Relaxed point defects in CoNi7Si8 (P-1)

Each is one defect in a periodic cell, named by the atoms that it adds and removes. Nearby atoms may have rearranged, and its site needn't be the most stable one. Unless it was free, the lattice is the bulk crystal's, which may come from another functional.

Sb in place of one Co atom (Co3Ni28SbSi32), relaxed in r2SCAN:
64
Lattice="-4.1197 3.7971 6.6089 8.2423 -7.5958 -0.0011 2.8057 11.3331 6.6082" pbc="T T T"
Si 6.302 -4.377 2.487
Ni 3.378 -3.06 2.465
Si 6.817 -1.518 2.482
Si 2.382 -0.94 2.478
Ni 4.618 -0.709 2.493
Si 2.702 2.253 2.497
Ni 0.454 3.038 2.477
Si 4.909 -2.298 4.127
Ni 8.345 -0.787 4.11
Ni 3.02 0.658 4.123
Si 5.277 0.937 4.099
Co 4.228 3.01 4.108
Si 1.136 4.656 4.12
Ni 7.137 -3.11 4.163
Si 0.938 1.555 4.308
Ni 4.627 -0.671 5.72
Ni 3.395 -3.042 5.775
Si 6.887 -1.522 5.764
Si 2.388 -0.912 5.769
Ni 6.83 0.722 5.795
Ni -0.736 0.757 5.809
Si 10.244 2.242 5.758
Si 2.788 2.28 5.783
Si 5.749 2.82 5.782
Si -1.766 2.905 5.786
Ni 8.02 3.03 5.762
Ni 0.487 3.123 5.828
Ni 2.713 4.517 5.787
Si 6.11 6.029 5.783
Si 1.66 6.603 5.765
Ni 3.919 6.834 5.782
Si 8.536 4.716 7.2
Si -3.166 5.371 7.27
Ni 2.333 8.198 7.344
Ni 3.005 0.687 7.406
Si 5.244 0.87 7.443
Si 0.794 1.539 7.438
Ni 6.381 4.435 7.447
Ni 0.102 6.819 7.441
Ni 7.646 6.816 7.374
Si 4.585 8.442 7.431
Si 0.115 9.079 7.415
Ni 3.575 10.589 7.443
Ni 4.221 3.014 7.466
Ni -1.096 4.465 7.454
Si 1.159 4.695 7.464
Si 4.199 5.282 7.472
Si 5.821 2.819 9.09
Co 2.706 4.521 9.085
Si 6.161 6.024 9.108
Si 1.686 6.609 9.098
Ni 3.928 6.875 9.082
Ni -1.412 8.298 9.075
Si 2.035 9.501 9.079
Ni -0.173 10.598 9.096
Sb 2.007 12.061 9.082
Ni 6.384 4.427 10.74
Si 4.182 5.273 10.699
Si 4.601 8.428 10.74
Ni 3.588 10.576 10.746
Co 7.658 6.807 10.772
Ni 2.343 8.201 10.816
Si 0.109 9.038 10.75
Si 0.3 12.343 10.968

Sb in place of one Ni atom (Co4Ni27SbSi32), relaxed in r2SCAN:
64
Lattice="-4.1197 3.7971 6.6089 8.2423 -7.5958 -0.0011 2.8057 11.3331 6.6082" pbc="T T T"
Ni 0.804 -0.715 0.832
Si 6.434 -4.769 2.491
Ni 3.379 -3.074 2.458
Si 6.827 -1.521 2.474
Ni 4.611 -0.727 2.491
Co -0.772 0.727 2.525
Ni 0.447 3.122 2.507
Si 2.323 -1.072 2.658
Si 2.626 2.409 2.74
Ni 7.1 -3.144 4.084
Si 4.891 -2.343 4.118
Ni 8.371 -0.744 4.125
Si 5.238 0.95 4.117
Si 0.746 1.477 4.118
Co 4.252 3.043 4.137
Si 1.1 4.711 4.125
Ni 2.991 0.643 4.164
Si 6.732 -1.395 5.536
Si -1.817 2.723 5.617
Ni 3.357 -3.084 5.734
Ni 4.581 -0.677 5.746
Ni 2.749 4.511 5.702
Si 2.341 -0.939 5.788
Ni -0.747 0.72 5.797
Ni 6.839 0.777 5.799
Si 2.717 2.247 5.761
Si 10.306 2.209 5.77
Si 5.792 2.881 5.785
Ni 0.481 3.064 5.772
Ni 8.064 3.053 5.805
Si 6.13 5.989 5.804
Si 1.706 6.656 5.771
Ni 3.952 6.857 5.788
Si 4.499 -2.184 7.449
Ni 2.99 0.663 7.443
Si 5.237 0.906 7.434
Si 0.806 1.492 7.43
Ni 4.208 3.027 7.431
Ni 6.462 4.442 7.442
Sb -1.124 4.537 7.431
Si 8.728 4.63 7.448
Si 1.439 4.701 7.444
Ni 0.154 6.823 7.425
Ni 7.686 6.773 7.418
Ni 2.34 8.244 7.444
Si 4.582 8.467 7.433
Si 0.156 9.081 7.433
Si 4.236 5.269 7.455
Si 5.812 2.875 9.069
Si 6.173 6.007 9.088
Si 1.689 6.624 9.117
Ni 3.946 6.863 9.061
Ni -1.401 8.377 9.071
Si 2.054 9.838 9.078
Ni -0.171 10.649 9.075
Co 2.738 4.517 9.165
Ni 6.444 4.437 10.736
Si 4.244 5.317 10.732
Co 7.664 6.759 10.706
Ni 2.325 8.243 10.728
Si 0.151 9.081 10.723
Si 0.442 12.216 10.701
Si 4.558 8.373 10.752
Ni 3.526 10.56 10.797

Sb in place of one Si atom (Co4Ni28SbSi31), relaxed in r2SCAN:
64
Lattice="-4.1197 3.7971 6.6089 8.2423 -7.5958 -0.0011 2.8057 11.3331 6.6082" pbc="T T T"
Si 6.43 -4.74 2.523
Ni 3.375 -3.064 2.472
Si 6.818 -1.514 2.474
Si 2.369 -0.936 2.472
Ni 4.613 -0.71 2.491
Si 2.799 2.295 2.535
Ni 0.453 3.173 2.599
Ni 7.106 -3.112 4.138
Si 4.91 -2.321 4.111
Ni 8.355 -0.764 4.12
Ni 2.991 0.677 4.104
Si 5.273 0.95 4.092
Si 0.767 1.5 4.131
Co 4.241 3.024 4.159
Si 1.131 4.712 4.159
Si 6.883 -1.516 5.741
Ni 4.601 -0.625 5.653
Si 10.261 2.198 5.75
Si 2.342 -0.908 5.754
Ni -0.746 0.728 5.778
Ni 6.834 0.731 5.799
Si 2.705 2.247 5.759
Si -1.772 2.863 5.778
Si 5.797 2.861 5.781
Ni 8.048 3.049 5.778
Ni 0.482 3.083 5.779
Ni 2.718 4.514 5.794
Si 6.154 6.005 5.785
Si 1.701 6.652 5.781
Ni 3.949 6.85 5.781
Ni 2.976 0.674 7.442
Si 5.219 0.903 7.436
Si 0.778 1.515 7.43
Ni 4.215 3.024 7.428
Ni -1.058 4.475 7.437
Ni 6.458 4.453 7.442
Si 1.162 4.685 7.448
Sb -3.41 5.329 7.447
Ni 0.106 6.833 7.422
Ni 7.695 6.787 7.42
Ni 2.308 8.229 7.443
Si 4.59 8.402 7.431
Si 0.119 9.094 7.435
Ni 3.564 10.458 7.437
Si 8.713 4.636 7.452
Si 4.238 5.279 7.455
Si 5.808 2.862 9.073
Co 2.708 4.524 9.07
Si 6.192 6.024 9.107
Si 1.675 6.619 9.101
Ni 3.936 6.854 9.078
Ni -1.413 8.331 9.075
Si 2.008 9.828 9.099
Ni -0.19 10.645 9.108
Co 1.976 12.06 9.181
Ni 6.438 4.433 10.731
Si 4.2 5.281 10.71
Ni 2.313 8.238 10.725
Si 4.54 8.449 10.692
Ni 3.55 10.577 10.731
Co 7.679 6.777 10.769
Si 0.109 9.051 10.751
Si 0.432 12.286 10.762
Ni 6.097 8.253 12.286
